Relaxed structures: Fm-3m NdSb(100) on Ia-3 In2O3(100)

5 cells of NdSb(100) on 1 of In2O3(100), with [031] along [001]; the film is strained by +0.5% and +0.5% in the plane and +0.1% along its normal. The learned potential PET-MAD placed the film on the substrate, for up to three pairs of terminations. DFT then relaxed up to 6 Å on each side of the interface, with the rest of the substrate held and the rest of the film rigid, and the same atoms of each slab alone.

The interface (64 In, 20 Nd, 96 O and 20 Sb atoms), relaxed in r2SCAN+rVV10:
200
Lattice="10.1503 0 0 0 10.1503 0 0 0 48" pbc="T T F"
O 9.063 6.175 7.394
In 9.81 7.582 8.602
In 8.007 5.124 8.811
In 4.911 7.549 8.92
O 1.586 8.314 9.046
In 2.464 0.05 9.134
O 6.762 7.004 9.154
O 3.758 1.6 9.499
O 9.254 3.575 9.609
O 6.848 0.972 9.693
O 3.711 6.112 9.7
O 8.887 9.05 9.69
O 6.502 4.15 9.883
O 4.015 9.008 10
O 1.096 1.173 10.144
O 9.12 6.37 10.273
In 7.719 2.528 10.72
In 5.231 0.528 10.834
In 2.558 7.486 10.947
In 5.186 5.231 11.033
In 7.685 7.775 10.997
In 2.567 2.405 11.065
In 10.044 4.728 11.145
In 10.078 9.917 11.118
O 3.969 3.799 11.936
O 6.163 8.992 11.915
O 9.011 1.278 12.008
O 1.167 6.225 11.956
O 1.588 8.976 12.2
O 3.58 1.018 12.315
O 1.238 3.496 12.308
O 6.661 6.248 12.253
O 6.303 1.668 12.376
O 8.538 3.937 12.378
O 3.912 6.586 12.401
O 8.939 8.676 12.533
In 7.537 0.091 13.178
In 2.576 5.068 13.187
In 4.767 2.494 13.535
In 9.784 2.545 13.533
In 0.34 7.61 13.516
In 5.429 7.638 13.484
In 2.547 10.12 13.841
In 7.593 5.089 13.851
O 1.201 1.568 14.614
O 6.276 3.507 14.614
O 8.949 6.643 14.614
O 3.874 8.582 14.614
O 8.582 1.111 14.704
O 3.507 3.964 14.704
O 1.568 6.186 14.704
O 6.643 9.04 14.704
O 3.964 1.201 15.071
O 9.04 3.874 15.071
O 6.186 6.276 15.071
O 1.111 8.949 15.071
In 0 0.34 16.041
In 2.538 2.538 16.041
In 7.613 2.538 16.041
In 5.075 4.735 16.041
In 0 5.415 16.041
In 2.538 7.613 16.041
In 7.613 7.613 16.041
In 5.075 9.81 16.041
O 6.186 1.201 17.011
O 1.111 3.874 17.011
O 3.964 6.276 17.011
O 9.04 8.949 17.011
O 1.568 1.111 17.378
O 6.643 3.964 17.378
O 8.582 6.186 17.378
O 3.507 9.04 17.378
O 8.949 1.568 17.468
O 3.874 3.507 17.468
O 1.201 6.643 17.468
O 6.276 8.582 17.468
In 7.613 0 18.238
In 2.538 5.075 18.238
In 0.34 2.538 18.578
In 5.415 2.538 18.578
In 4.735 7.613 18.578
In 9.81 7.613 18.578
In 2.538 0 18.919
In 7.613 5.075 18.919
O 3.874 1.568 19.689
O 8.949 3.507 19.689
O 6.276 6.643 19.689
O 1.201 8.582 19.689
O 6.643 1.111 19.779
O 1.568 3.964 19.779
O 3.507 6.186 19.779
O 8.582 9.04 19.779
O 1.111 1.201 20.146
O 6.186 3.874 20.146
O 9.04 6.276 20.146
O 3.964 8.949 20.146
In 5.075 0.34 21.116
In 2.538 2.538 21.116
In 7.613 2.538 21.116
In 0 4.735 21.116
In 5.075 5.415 21.116
In 2.538 7.613 21.116
In 7.613 7.613 21.116
In 0 9.81 21.116
O 9.04 1.201 22.086
O 3.964 3.874 22.086
O 1.111 6.276 22.086
O 6.186 8.949 22.086
O 3.507 1.111 22.453
O 6.276 1.568 22.543
O 1.201 3.507 22.543
O 8.582 3.964 22.453
O 6.643 6.186 22.453
O 3.874 6.643 22.543
O 8.949 8.582 22.543
O 1.568 9.04 22.453
In 7.593 0.018 23.267
In 2.559 5.029 23.269
In 9.793 2.564 23.627
In 0.358 7.626 23.625
In 5.429 7.635 23.618
In 4.703 2.501 23.658
In 2.516 0.012 24.004
In 7.626 5.101 23.968
O 6.249 3.558 24.634
O 8.497 1.182 24.807
O 1.181 1.596 24.772
O 1.597 6.123 24.788
O 3.901 8.582 24.773
O 8.998 6.659 24.872
O 6.61 9.123 24.863
O 3.456 3.893 24.983
O 8.995 3.904 25.238
O 6.236 6.364 25.235
O 3.923 1.171 25.326
O 1.139 8.926 25.261
In 10.032 0.395 26.029
In 5.08 4.802 26.047
In 2.647 7.446 26.044
In 7.479 2.564 26.148
In 0.091 5.36 26.093
In 7.694 7.788 26.085
In 4.999 9.746 26.286
In 2.509 2.442 26.355
O 1.063 3.841 27.232
O 9.12 9.001 27.206
O 6.166 1.082 27.251
O 3.895 6.067 27.265
O 6.363 3.893 27.384
O 1.386 0.931 27.527
O 1.052 6.726 27.496
O 8.79 1.659 27.576
O 6.366 8.444 27.62
O 3.415 8.739 27.616
O 3.411 3.204 28.402
In 7.64 10.063 28.407
In 2.274 5.18 28.473
Nd 1.231 8.919 28.493
In 0.233 2.378 28.706
In 5.447 2.566 28.717
Nd 4.866 7.424 28.963
O 0.945 3.982 30.037
Sb 4.7 0.34 30.588
Sb 6.464 4.633 30.709
Nd 3.079 3.238 30.837
Sb 8.902 8.866 30.834
Nd 9.659 5.509 30.896
Sb 2.44 6.803 30.871
Sb 0.474 0.957 31.146
Nd 7.443 1.648 31.233
Nd 4.37 0.275 34.022
Sb 3.354 3.347 34.027
Sb 9.491 5.373 34.002
Sb 5.432 7.446 34.044
Nd 6.388 4.469 34.06
Nd 2.411 6.438 34.079
Nd 8.429 8.453 34.128
Sb 1.356 9.4 34.106
Sb 7.413 1.36 34.199
Nd 0.355 2.28 34.163
Sb 4.392 0.315 37.25
Nd 7.44 1.331 37.272
Sb 0.332 2.345 37.25
Nd 3.38 3.361 37.272
Sb 6.422 4.375 37.25
Nd 9.47 5.391 37.272
Sb 2.362 6.405 37.25
Nd 5.41 7.421 37.272
Sb 8.452 8.435 37.25
Nd 1.35 9.451 37.272
Nd 4.394 0.31 40.419
Nd 0.334 2.34 40.419
Nd 6.425 4.37 40.419
Nd 2.364 6.401 40.419
Nd 8.455 8.431 40.419
Sb 7.44 1.327 40.587
Sb 3.38 3.357 40.587
Sb 9.47 5.387 40.587
Sb 5.41 7.417 40.587
Sb 1.35 9.447 40.587

The strained slab of Fm-3m NdSb(100) alone (20 Nd and 20 Sb atoms), relaxed in r2SCAN+rVV10:
40
Lattice="10.1503 0 0 0 10.1503 0 0 0 23.04" pbc="T T F"
Sb 4.342 0.451 6.714
Sb 0.282 2.481 6.714
Sb 6.372 4.511 6.714
Sb 2.312 6.541 6.714
Sb 8.402 8.572 6.714
Nd 7.387 1.466 6.894
Nd 3.327 3.496 6.894
Nd 9.417 5.526 6.894
Nd 5.357 7.556 6.894
Nd 1.297 9.586 6.894
Nd 4.343 0.446 9.946
Nd 0.283 2.477 9.946
Nd 6.373 4.506 9.946
Nd 2.313 6.537 9.946
Nd 8.403 8.567 9.946
Sb 7.388 1.461 9.994
Sb 3.328 3.491 9.994
Sb 9.418 5.522 9.994
Sb 5.358 7.552 9.994
Sb 1.298 9.582 9.994
Sb 4.343 0.44 13.142
Sb 0.283 2.47 13.142
Sb 6.373 4.5 13.142
Sb 2.313 6.53 13.142
Sb 8.403 8.56 13.142
Nd 7.391 1.456 13.164
Nd 3.331 3.486 13.164
Nd 9.421 5.516 13.164
Nd 5.361 7.546 13.164
Nd 1.301 9.576 13.164
Nd 4.345 0.436 16.311
Nd 0.285 2.466 16.311
Nd 6.375 4.496 16.311
Nd 2.315 6.526 16.311
Nd 8.405 8.556 16.311
Sb 7.391 1.452 16.479
Sb 3.331 3.482 16.479
Sb 9.421 5.512 16.479
Sb 5.361 7.542 16.479
Sb 1.3 9.572 16.479

The interface (64 In, 20 Nd, 96 O and 20 Sb atoms), relaxed in r2SCAN+rVV10:
200
Lattice="10.1503 0 0 0 10.1503 0 0 0 48" pbc="T T F"
O 6.409 3.886 7.296
O 8.836 6.259 7.295
In 5.575 2.577 8.504
In 7.619 5.078 8.527
In 9.663 7.572 8.505
In 2.544 0 9.056
O 3.721 1.761 9.198
O 1.368 8.387 9.195
O 8.963 3.626 9.538
O 6.267 6.527 9.535
O 6.556 1.081 9.562
O 8.681 9.07 9.559
O 1.162 1.143 10.043
O 3.92 9.009 10.048
O 6.185 3.774 10.146
O 9.039 6.376 10.143
In 7.704 2.471 10.807
In 7.526 7.684 10.806
In 5.189 0.315 10.91
In 10.041 9.839 10.909
In 2.545 2.448 10.959
In 9.93 4.764 10.991
In 5.3 5.39 10.988
In 2.536 7.704 10.96
O 3.901 3.886 11.823
O 1.177 6.267 11.825
O 9.044 1.218 11.909
O 6.186 8.935 11.909
O 3.561 1.08 12.215
O 1.169 3.529 12.162
O 3.909 6.622 12.163
O 1.516 9.072 12.215
O 8.54 3.906 12.342
O 6.691 6.246 12.341
O 6.309 1.545 12.366
O 8.921 8.608 12.366
In 7.613 0.001 13.126
In 2.538 5.075 13.071
In 4.769 2.532 13.429
In 9.796 2.534 13.446
In 0.306 7.62 13.43
In 5.43 7.617 13.445
In 2.538 0 13.789
In 7.613 5.076 13.819
O 1.201 1.568 14.547
O 6.276 3.507 14.547
O 8.949 6.643 14.547
O 3.874 8.582 14.547
O 8.582 1.111 14.637
O 3.507 3.964 14.637
O 1.568 6.186 14.637
O 6.643 9.04 14.637
O 3.964 1.201 15.004
O 9.04 3.874 15.004
O 6.186 6.276 15.004
O 1.111 8.949 15.004
In 0 0.34 15.974
In 2.538 2.538 15.974
In 7.613 2.538 15.974
In 5.075 4.735 15.974
In 0 5.415 15.974
In 2.538 7.613 15.974
In 7.613 7.613 15.974
In 5.075 9.81 15.974
O 6.186 1.201 16.943
O 1.111 3.874 16.943
O 3.964 6.276 16.943
O 9.04 8.949 16.943
O 1.568 1.111 17.31
O 6.643 3.964 17.31
O 8.582 6.186 17.31
O 3.507 9.04 17.31
O 8.949 1.568 17.401
O 3.874 3.507 17.401
O 1.201 6.643 17.401
O 6.276 8.582 17.401
In 7.613 0 18.171
In 2.538 5.075 18.171
In 0.34 2.538 18.511
In 5.415 2.538 18.511
In 4.735 7.613 18.511
In 9.81 7.613 18.511
In 2.538 0 18.852
In 7.613 5.075 18.852
O 3.874 1.568 19.622
O 8.949 3.507 19.622
O 6.276 6.643 19.622
O 1.201 8.582 19.622
O 6.643 1.111 19.712
O 1.568 3.964 19.712
O 3.507 6.186 19.712
O 8.582 9.04 19.712
O 1.111 1.201 20.079
O 6.186 3.874 20.079
O 9.04 6.276 20.079
O 3.964 8.949 20.079
In 5.075 0.34 21.049
In 2.538 2.538 21.049
In 7.613 2.538 21.049
In 0 4.735 21.049
In 5.075 5.415 21.049
In 2.538 7.613 21.049
In 7.613 7.613 21.049
In 0 9.81 21.049
O 9.04 1.201 22.018
O 3.964 3.874 22.018
O 1.111 6.276 22.018
O 6.186 8.949 22.018
O 3.507 1.111 22.386
O 8.582 3.964 22.386
O 6.643 6.186 22.386
O 1.568 9.04 22.386
O 6.276 1.568 22.476
O 1.201 3.507 22.476
O 3.874 6.643 22.476
O 8.949 8.582 22.476
In 2.518 5.067 23.242
In 7.611 10.134 23.21
In 4.715 2.517 23.579
In 9.819 2.561 23.582
In 0.34 7.603 23.557
In 5.451 7.599 23.58
In 2.515 0.029 23.909
In 7.63 5.078 23.934
O 3.909 8.629 24.609
O 8.595 1.095 24.73
O 1.205 1.6 24.725
O 8.936 6.667 24.654
O 6.255 3.486 24.799
O 3.457 3.915 24.792
O 1.513 6.131 24.815
O 6.675 9.022 24.781
O 1.096 8.963 25.119
O 3.958 1.194 25.165
O 9.001 3.866 25.2
O 6.234 6.246 25.188
In 2.583 7.608 25.924
In 5.009 4.724 26.015
In 10.095 0.357 26.061
In 7.614 2.423 26.06
In 7.744 7.687 26.116
In 5.1 9.815 26.118
In 2.579 2.451 26.216
In 10.009 5.513 26.282
O 3.965 6.277 26.934
O 6.283 1.145 27.031
O 1.154 3.886 27.192
O 9.037 9.075 27.197
O 3.542 8.981 27.371
O 1.468 1.003 27.47
O 6.346 8.454 27.512
O 8.91 1.685 27.585
O 4.019 3.555 27.575
O 1.373 6.966 27.642
In 2.514 5.232 28.059
In 7.533 10.146 28.322
In 4.819 7.459 28.509
In 0.319 2.527 28.662
Nd 1.671 9.143 28.67
O 5.79 5.601 29.244
Nd 4.811 3.611 29.759
O 2.901 4.967 30.061
Sb 5.928 0.393 30.761
Sb 1.954 1.677 30.83
Nd 6.998 6.688 30.847
Sb 8.105 3.701 30.851
Sb 9.905 7.874 30.969
Sb 4.058 8.309 31.048
Nd 0.921 4.911 31.133
Nd 9.107 0.745 31.29
Sb 4.926 3.059 33.983
Nd 1.953 1.977 34.149
Nd 7.956 3.989 34.102
Sb 6.978 7.041 34.102
Nd 5.901 10.115 34.105
Sb 0.943 5.024 34.185
Nd 3.966 6.139 34.158
Nd 10.045 8.038 34.152
Sb 2.881 9.148 34.201
Sb 8.999 0.941 34.259
Nd 9.016 0.984 37.33
Sb 1.908 1.998 37.309
Nd 4.956 3.014 37.33
Sb 7.998 4.028 37.309
Nd 0.896 5.044 37.33
Sb 3.938 6.058 37.309
Nd 6.986 7.074 37.33
Sb 10.028 8.088 37.309
Nd 2.926 9.104 37.33
Sb 5.968 10.118 37.309
Nd 1.911 1.994 40.478
Nd 8.001 4.024 40.478
Nd 3.941 6.054 40.478
Nd 10.031 8.084 40.478
Nd 5.971 10.114 40.478
Sb 9.016 0.98 40.645
Sb 4.956 3.01 40.645
Sb 0.896 5.04 40.645
Sb 6.986 7.07 40.645
Sb 2.926 9.1 40.645
